Relaxed surfaces of La2Ba2Sb3 (I213)

Miller indices refer to the conventional cell with roughly a = 10.0 Å. A slab's termination, or an adsorbate's site, needn't be the most stable one. Unless it was free, the lattice is the bulk crystal's, which may come from another functional.

A (100) slab with Ba8Sb4 beyond the crystal's formula (Ba16La8Sb16, net moment 7.4 μB), relaxed in r2SCAN+rVV10:
40
Lattice="10.0187 0 0 0 10.0187 0 0 0 29.4311" pbc="T T F"
Ba 1.004 0.619 7.789
Ba 9.014 4.39 7.789
Sb 0 7.514 8.726
Ba 3.207 6.72 8.909
Ba 6.812 8.308 8.909
Sb 6.292 5.081 9.767
Sb 3.727 9.947 9.767
Ba 6.747 1.772 10.458
Ba 3.271 3.237 10.458
Sb 0 2.505 10.765
La 9.3 5.693 11.502
La 0.718 9.335 11.502
Sb 2.486 6.423 12.183
Sb 7.532 8.605 12.183
La 5.684 5.723 12.938
La 4.335 9.305 12.938
Sb 5.009 2.505 13.579
Ba 8.28 1.729 13.967
Ba 1.739 3.281 13.967
Sb 1.437 0 14.716
Sb 8.582 5.009 14.716
Ba 1.739 6.738 15.464
Ba 8.28 8.29 15.464
Sb 5.009 7.514 15.852
La 4.335 0.713 16.493
La 5.684 4.296 16.493
Sb 7.532 1.414 17.248
Sb 2.486 3.595 17.248
La 0.718 0.684 17.929
La 9.3 4.326 17.929
Sb 0 7.514 18.666
Ba 3.271 6.782 18.973
Ba 6.747 8.247 18.973
Sb 3.727 0.072 19.664
Sb 6.292 4.938 19.664
Ba 6.812 1.711 20.522
Ba 3.207 3.298 20.522
Sb 0 2.505 20.705
Ba 9.014 5.628 21.642
Ba 1.004 9.4 21.642

A (100) slab with Ba4La2Sb beyond the crystal's formula (Ba14La12Sb16, net moment 10.5 μB), relaxed in r2SCAN+rVV10:
42
Lattice="10.0187 0 0 0 10.0187 0 0 0 32.3692" pbc="T T F"
Ba 10.013 2.546 8.626
Ba 1.839 6.721 9.304
Ba 8.175 8.391 9.31
Sb 5.009 7.546 9.935
La 4.266 0.625 10.669
La 5.753 4.453 10.666
Sb 7.486 1.556 10.836
Sb 2.526 3.531 10.835
La 0.674 0.722 12.057
La 9.339 4.37 12.057
Sb 0 7.554 12.343
Ba 3.223 6.787 12.931
Ba 6.793 8.314 12.932
Sb 3.605 0.04 13.729
Sb 6.413 5.043 13.727
Ba 6.777 1.737 14.346
Ba 3.243 3.347 14.346
Sb 0 2.544 14.867
La 9.348 5.744 15.438
La 0.671 9.359 15.435
Sb 2.505 6.48 16.185
Sb 7.514 8.624 16.185
La 5.68 5.744 16.932
La 4.338 9.359 16.934
Sb 5.009 2.544 17.502
Ba 8.251 1.737 18.023
Ba 1.767 3.347 18.023
Sb 1.405 0.04 18.641
Sb 8.616 5.043 18.642
Ba 1.786 6.787 19.438
Ba 8.235 8.314 19.437
Sb 5.01 7.554 20.026
La 4.336 0.722 20.312
La 5.689 4.37 20.312
Sb 7.542 1.556 21.533
Sb 2.484 3.531 21.534
La 0.743 0.625 21.7
La 9.275 4.453 21.703
Sb 0.001 7.546 22.434
Ba 3.17 6.721 23.065
Ba 6.853 8.391 23.059
Ba 5.015 2.546 23.743

A (100) slab with Ba4Sb beyond the crystal's formula (Ba14La10Sb16, net moment 9.5 μB), relaxed in r2SCAN+rVV10:
40
Lattice="10.0187 0 0 0 10.0187 0 0 0 29.4311" pbc="T T F"
Ba 0.927 0.708 7.788
La 9.185 4.454 8.29
Sb 9.993 7.536 8.69
Ba 3.172 6.711 8.896
Ba 6.777 8.267 8.892
Sb 6.337 5.037 9.735
Sb 3.691 9.952 9.746
Ba 6.729 1.726 10.442
Ba 3.247 3.258 10.441
Sb 10.003 2.473 10.819
La 9.342 5.7 11.508
La 0.705 9.321 11.492
Sb 2.533 6.421 12.183
Sb 7.514 8.608 12.163
La 5.704 5.703 12.928
La 4.338 9.304 12.928
Sb 5.006 2.507 13.579
Ba 8.277 1.736 13.971
Ba 1.739 3.276 13.998
Sb 1.445 10.005 14.67
Sb 8.574 4.996 14.761
Ba 8.279 8.285 15.433
Ba 1.742 6.746 15.46
Sb 5.013 7.516 15.853
La 4.315 0.694 16.503
La 5.681 4.294 16.503
Sb 7.486 1.412 17.248
Sb 2.504 3.599 17.268
La 0.676 0.69 17.923
La 9.314 4.312 17.939
Sb 0.015 7.483 18.612
Ba 3.29 6.735 18.989
Ba 6.772 8.267 18.99
Sb 3.682 0.028 19.696
Sb 6.327 4.943 19.685
Ba 6.847 1.701 20.535
Ba 3.242 3.258 20.539
Sb 0.026 2.527 20.741
La 0.834 9.463 21.141
Ba 9.092 5.718 21.643

A (100) slab with Ba4 beyond the crystal's formula (Ba20La16Sb24, net moment 11.8 μB), relaxed in r2SCAN+rVV10:
60
Lattice="10.0187 0 0 0 20.0375 0 0 0 27.3599" pbc="T T F"
Ba 8.07 1.905 7.852
Ba 1.947 3.078 7.856
Sb 8.936 4.997 8.658
Sb 1.089 20.031 8.689
Ba 1.909 16.636 9.216
Ba 8.129 8.381 9.255
Ba 1.778 6.854 9.488
Ba 8.247 18.176 9.504
Sb 5.016 7.558 10.024
Sb 5.001 17.486 10.018
La 4.159 0.541 10.449
La 5.834 4.454 10.394
La 4.318 10.662 10.66
La 5.737 14.405 10.736
Sb 7.496 11.568 10.896
Sb 2.536 13.494 10.894
Sb 7.372 1.399 11.023
Sb 2.641 3.591 11.034
La 0.608 0.673 11.879
La 9.428 4.298 11.858
La 0.638 10.723 11.981
La 9.371 14.336 11.986
Sb 0.017 7.508 12.464
Sb 9.98 17.53 12.501
Ba 6.827 8.322 13.029
Ba 3.184 16.745 13.002
Ba 6.726 18.319 13.046
Ba 3.261 6.706 13.055
Sb 6.463 5.006 13.566
Sb 3.508 0 13.68
Sb 3.599 10.019 13.68
Sb 6.463 15.031 13.793
Ba 6.726 1.718 14.314
Ba 6.827 11.716 14.331
Ba 3.261 13.331 14.305
Ba 3.184 3.292 14.357
Sb 9.98 2.508 14.859
Sb 0.017 12.529 14.896
La 9.371 5.701 15.374
La 0.638 9.314 15.379
La 9.428 15.739 15.502
La 0.608 19.364 15.481
Sb 2.641 16.446 16.326
Sb 7.372 18.638 16.337
Sb 2.536 6.543 16.465
Sb 7.496 8.469 16.464
La 5.737 5.633 16.624
La 4.318 9.375 16.7
La 4.159 19.497 16.911
La 5.834 15.584 16.966
Sb 5.001 2.551 17.342
Sb 5.016 12.479 17.336
Ba 8.247 1.861 17.856
Ba 1.778 13.184 17.872
Ba 1.909 3.402 18.143
Ba 8.129 11.657 18.105
Sb 1.089 0.006 18.671
Sb 8.936 15.04 18.702
Ba 1.947 16.959 19.504
Ba 8.07 18.133 19.508

A (100) slab with Ba2La2Sb beyond the crystal's formula (Ba12La12Sb16, net moment 11.9 μB), relaxed in r2SCAN+rVV10:
40
Lattice="10.0187 0 0 0 10.0187 0 0 0 29.2869" pbc="T T F"
Ba 6.875 1.416 7.717
Ba 3.143 3.594 7.717
Sb 0 2.505 8.359
La 9.297 5.6 9.147
La 0.722 9.428 9.147
Sb 2.442 6.569 9.397
Sb 7.577 8.459 9.397
La 5.681 5.726 10.46
La 4.337 9.302 10.46
Sb 5.009 2.505 10.706
Ba 8.223 1.749 11.377
Ba 1.796 3.261 11.377
Sb 1.419 0.003 12.203
Sb 8.6 5.006 12.203
Ba 1.75 6.721 12.855
Ba 8.269 8.307 12.855
Sb 5.009 7.514 13.259
La 4.341 0.702 13.892
La 5.678 4.308 13.892
Sb 7.514 1.435 14.643
Sb 2.505 3.574 14.643
La 0.668 0.702 15.395
La 9.35 4.308 15.395
Sb 0 7.514 16.028
Ba 3.259 6.721 16.432
Ba 6.759 8.307 16.432
Sb 3.591 0.003 17.084
Sb 6.428 5.006 17.084
Ba 6.805 1.749 17.91
Ba 3.213 3.261 17.91
Sb 0 2.505 18.581
La 9.347 5.726 18.827
La 0.672 9.302 18.827
Sb 2.567 6.569 19.89
Sb 7.451 8.459 19.89
La 5.731 5.6 20.14
La 4.288 9.428 20.14
Sb 5.009 2.505 20.928
Ba 8.153 1.416 21.57
Ba 1.866 3.594 21.57

A (100) slab with Ba2Sb2 beyond the crystal's formula (Ba10La8Sb14), relaxed in r2SCAN+rVV10:
32
Lattice="10.0187 0 0 0 10.0187 0 0 0 27.3599" pbc="T T F"
Ba 0.001 2.552 8.324
Sb 8.545 5.358 8.983
Sb 1.48 9.768 8.987
Ba 1.891 6.523 9.167
Ba 8.138 8.601 9.184
Sb 5.012 7.563 10.141
La 4.186 0.581 10.498
La 5.837 4.527 10.496
Sb 7.506 1.599 10.872
Sb 2.516 3.511 10.868
La 0.624 0.629 11.934
La 9.398 4.481 11.931
Sb 10.016 7.565 12.672
Ba 3.237 6.777 13.049
Ba 6.778 8.35 13.054
Sb 3.579 0.049 13.68
Sb 6.44 5.058 13.68
Ba 6.781 1.768 14.311
Ba 3.241 3.34 14.306
Sb 0.002 2.556 14.688
La 9.395 5.638 15.426
La 0.621 9.49 15.429
Sb 2.513 6.608 16.488
Sb 7.503 8.52 16.492
La 5.832 5.59 16.862
La 4.182 9.536 16.864
Sb 5.007 2.554 17.219
Ba 8.128 1.513 18.193
Ba 1.88 3.592 18.176
Sb 1.474 0.348 18.377
Sb 8.539 4.758 18.373
Ba -0.001 7.561 19.036

A (100) slab with Ba4Sb2 beyond the crystal's formula (Ba12La8Sb14, net moment 1.8 μB), relaxed in r2SCAN+rVV10:
34
Lattice="10.0187 0 0 0 10.0187 0 0 0 27.3599" pbc="T T F"
Ba 8.038 1.864 7.869
Ba 1.981 3.145 7.869
Sb 1.055 0.135 8.708
Sb 8.963 4.875 8.708
Ba 1.789 6.897 9.356
Ba 8.229 8.132 9.356
Sb 5.009 7.514 9.992
La 4.178 0.581 10.479
La 5.84 4.429 10.479
Sb 7.368 1.416 11.064
Sb 2.651 3.594 11.064
La 0.586 0.69 11.898
La 9.433 4.319 11.898
Sb 0 7.514 12.484
Ba 3.255 6.713 12.993
Ba 6.764 8.315 12.993
Sb 3.507 0 13.68
Sb 6.512 5.009 13.68
Ba 6.764 1.704 14.367
Ba 3.255 3.306 14.367
Sb 0 2.505 14.876
La 9.433 5.699 15.462
La 0.586 9.329 15.462
Sb 2.651 6.425 16.295
Sb 7.368 8.603 16.295
La 5.84 5.59 16.881
La 4.178 9.438 16.881
Sb 5.009 2.505 17.367
Ba 8.229 1.887 18.004
Ba 1.789 3.122 18.004
Sb 8.963 5.144 18.652
Sb 1.055 9.884 18.652
Ba 1.981 6.874 19.491
Ba 8.038 8.155 19.491
